Relaxed surfaces of CaHgSn (Pnma)

Miller indices refer to the conventional cell with roughly a = 7.7 Å, b = 4.8 Å, c = 8.3 Å. A slab's termination, or an adsorbate's site, needn't be the most stable one. Unless it was free, the lattice is the bulk crystal's, which may come from another functional.

A (101) slab (8 Ca, 8 Hg and 8 Sn atoms), relaxed in r2SCAN+rVV10 with the first 12 atoms held:
24
Lattice="4.7579 0 0 0 11.5002 0 0 0 24.4078" pbc="T T F"
Hg 1.189 1.959 9.853
Sn 3.568 8.042 10.111
Hg 1.189 6.654 10.816
Ca 3.568 4.411 10.989
Ca 1.189 10.213 11.046
Sn 3.568 1.13 11.172
Sn 1.189 5.144 13.236
Ca 1.189 1.863 13.419
Ca 3.568 7.561 13.362
Hg 3.568 11.121 13.591
Sn 1.189 9.732 14.297
Hg 3.568 4.315 14.555
Sn 1.189 11.455 7.473
Hg 3.568 5.965 7.62
Ca 3.568 2.259 7.764
Ca 1.189 8.033 7.77
Sn 1.189 4.568 8.61
Hg 3.568 10.529 8.714
Hg 1.189 7.246 15.693
Sn 3.568 1.706 15.798
Ca 1.189 4.015 16.644
Ca 3.568 9.742 16.638
Hg 1.189 0.309 16.787
Sn 3.568 6.32 16.935

A (101) slab (8 Ca, 8 Hg and 8 Sn atoms), relaxed in r2SCAN+rVV10 with the first 12 atoms held:
24
Lattice="4.7579 0 0 0 11.5002 0 0 0 25.4475" pbc="T T F"
Sn 1.189 5.144 10.893
Ca 3.568 7.561 11.019
Ca 1.189 1.863 11.076
Hg 3.568 11.121 11.248
Sn 1.189 9.732 11.954
Hg 3.568 4.315 12.211
Hg 1.189 7.185 13.236
Sn 3.568 1.768 13.494
Hg 1.189 0.38 14.199
Ca 1.189 3.939 14.429
Ca 3.568 9.637 14.372
Sn 3.568 6.356 14.555
Sn 3.568 7.99 7.643
Hg 1.189 2.638 8.147
Ca 3.568 4.648 8.504
Ca 1.189 10.285 8.477
Sn 3.568 1.044 8.68
Hg 1.189 7.12 8.825
Hg 3.568 4.38 16.623
Sn 1.189 10.456 16.767
Ca 1.189 6.853 16.944
Ca 3.568 1.215 16.971
Hg 3.568 8.862 17.3
Sn 1.189 3.51 17.805

A (112) slab (16 Ca, 16 Hg and 16 Sn atoms), relaxed in r2SCAN+rVV10:
48
Lattice="9.0961 0 0 -4.1187 11.7443 0 0 0 25.5306" pbc="T T F"
Sn 5.731 8.644 7.651
Sn 6.266 0.393 7.786
Hg 4.195 6.197 7.811
Hg 7.737 2.819 7.945
Ca 1.139 5.095 8.028
Ca -0.987 10.933 7.956
Hg -0.441 7.812 8.326
Sn 1.352 1.911 8.617
Ca 4.476 3.119 8.804
Ca 2.465 8.986 8.809
Sn 6.984 5.492 8.908
Hg 4.843 11.135 8.961
Hg 5.252 0.124 10.439
Sn 3.033 6.116 10.552
Sn -0.382 9.438 10.825
Ca 7.69 2.171 10.942
Ca 5.637 8.151 10.927
Hg 1.874 3.506 10.961
Hg 5.66 4.941 11.423
Ca 1.879 0.333 11.72
Sn 3.767 10.79 11.743
Ca -0.195 6.167 11.795
Sn 4.542 2.36 12.094
Hg 2.191 8.401 12.054
Sn 0.435 3.241 13.437
Hg -1.332 8.944 13.477
Ca 1.054 11.178 13.736
Ca 3.098 5.268 13.811
Sn 6.188 6.555 13.788
Hg 8.414 0.659 14.108
Hg 3.104 2.094 14.57
Ca 6.384 3.429 14.589
Ca 4.318 9.193 14.603
Sn 1.241 7.907 14.706
Sn -2.174 11.229 14.979
Hg -0.275 5.477 15.092
Sn 7.089 0.109 16.623
Hg 5.111 6.21 16.569
Ca 0.501 2.481 16.727
Ca -1.607 8.359 16.721
Sn 3.625 3.69 16.914
Hg 1.3 9.533 17.205
Ca 3.838 0.506 17.503
Hg 6.336 2.782 17.586
Ca 1.846 6.412 17.574
Sn -1.288 5.208 17.745
Hg -3.337 11.148 17.72
Sn 4.224 8.701 17.879

A (210) slab (16 Ca, 16 Hg and 16 Sn atoms), relaxed in r2SCAN+rVV10:
48
Lattice="8.4943 0 0 0 12.274 0 0 0 26.4566" pbc="T T F"
Ca 2.019 1.279 8.041
Ca 2.228 7.416 8.041
Sn 3.53 4.262 8.092
Sn 0.718 10.399 8.092
Hg 0.719 4.127 8.397
Hg 3.528 10.264 8.397
Sn 5.036 0.345 8.989
Sn 7.706 6.482 8.989
Ca 6.411 3.223 9.286
Ca 6.33 9.36 9.286
Hg 4.978 6.032 9.831
Hg 7.763 12.169 9.831
Hg 3.566 2.307 10.596
Hg 0.681 8.444 10.596
Sn 0.716 2.037 11.071
Ca 1.834 5.259 11.057
Sn 3.531 8.174 11.071
Ca 2.413 11.396 11.057
Sn 5.031 4.097 12.285
Sn 7.71 10.234 12.285
Ca 6.04 0.887 12.44
Ca 6.702 7.024 12.44
Hg 7.799 3.611 12.939
Hg 4.942 9.748 12.939
Hg 0.695 0.078 13.517
Hg 3.552 6.215 13.517
Ca 2.455 2.802 14.017
Ca 1.792 8.939 14.017
Sn 0.784 5.728 14.172
Sn 3.463 11.865 14.172
Sn 7.778 1.652 15.385
Ca 6.081 4.567 15.4
Sn 4.964 7.789 15.385
Ca 6.66 10.704 15.4
Hg 4.928 1.381 15.861
Hg 7.813 7.518 15.861
Hg 0.731 3.794 16.625
Hg 3.516 9.931 16.625
Ca 2.083 0.466 17.171
Ca 2.164 6.603 17.171
Sn 3.459 3.344 17.468
Sn 0.788 9.481 17.468
Hg 4.967 5.699 18.06
Hg 7.775 11.836 18.06
Ca 6.475 2.409 18.416
Sn 7.777 5.564 18.365
Ca 6.266 8.546 18.416
Sn 4.965 11.701 18.365

A (100) slab (8 Ca, 8 Hg and 8 Sn atoms), relaxed in r2SCAN+rVV10:
24
Lattice="4.7579 0 0 0 8.4943 0 0 0 30.4479" pbc="T T F"
Ca 1.189 2.434 7.803
Sn 3.568 0.77 8.887
Sn 1.189 5.042 9.498
Hg 1.189 7.877 9.562
Hg 3.568 3.5 9.946
Ca 3.568 6.606 11.224
Ca 1.189 1.94 11.437
Hg 1.189 4.912 12.696
Sn 3.568 3.404 13.226
Sn 1.189 7.737 13.242
Hg 3.568 0.654 13.963
Ca 3.568 6.032 15.114
Ca 1.189 2.462 15.333
Hg 1.189 7.84 16.485
Sn 3.568 0.757 17.206
Sn 1.189 5.09 17.221
Hg 3.568 3.582 17.752
Ca 3.568 6.555 19.011
Ca 1.189 1.888 19.224
Hg 1.189 4.994 20.502
Hg 3.568 0.617 20.886
Sn 3.568 3.452 20.95
Sn 1.189 7.725 21.561
Ca 3.568 6.061 22.645

A (102) slab (12 Ca, 12 Hg and 12 Sn atoms), relaxed in r2SCAN+rVV10:
36
Lattice="4.7579 0 0 0 17.6794 0 0 0 26.1543" pbc="T T F"
Hg 1.189 0.789 8.057
Ca 3.568 2.727 8.1
Hg 3.568 10.222 8.375
Sn 3.568 17.114 8.826
Sn 1.189 8.954 9.134
Ca 3.568 6.659 9.203
Sn 3.568 12.819 9.346
Sn 1.189 4.326 9.511
Ca 1.189 15.06 9.576
Hg 1.189 11.842 10.629
Ca 1.189 1.22 11.079
Hg 3.568 3.974 11.215
Hg 1.189 7.153 11.318
Ca 3.568 9.709 11.559
Hg 3.568 16.868 11.705
Sn 3.568 6.559 12.735
Ca 3.568 13.409 12.669
Sn 1.189 15.756 12.891
Sn 3.568 1.923 13.264
Sn 1.189 11.12 13.42
Ca 1.189 4.27 13.485
Hg 1.189 0.811 14.45
Ca 1.189 7.97 14.595
Hg 3.568 10.527 14.837
Hg 1.189 13.705 14.94
Ca 3.568 16.46 15.076
Hg 3.568 5.837 15.526
Ca 3.568 2.619 16.579
Sn 3.568 13.354 16.643
Sn 1.189 4.861 16.808
Sn 3.568 8.725 17.02
Ca 1.189 11.02 16.951
Sn 1.189 0.565 17.328
Hg 1.189 7.457 17.779
Ca 1.189 14.952 18.054
Hg 3.568 16.89 18.097
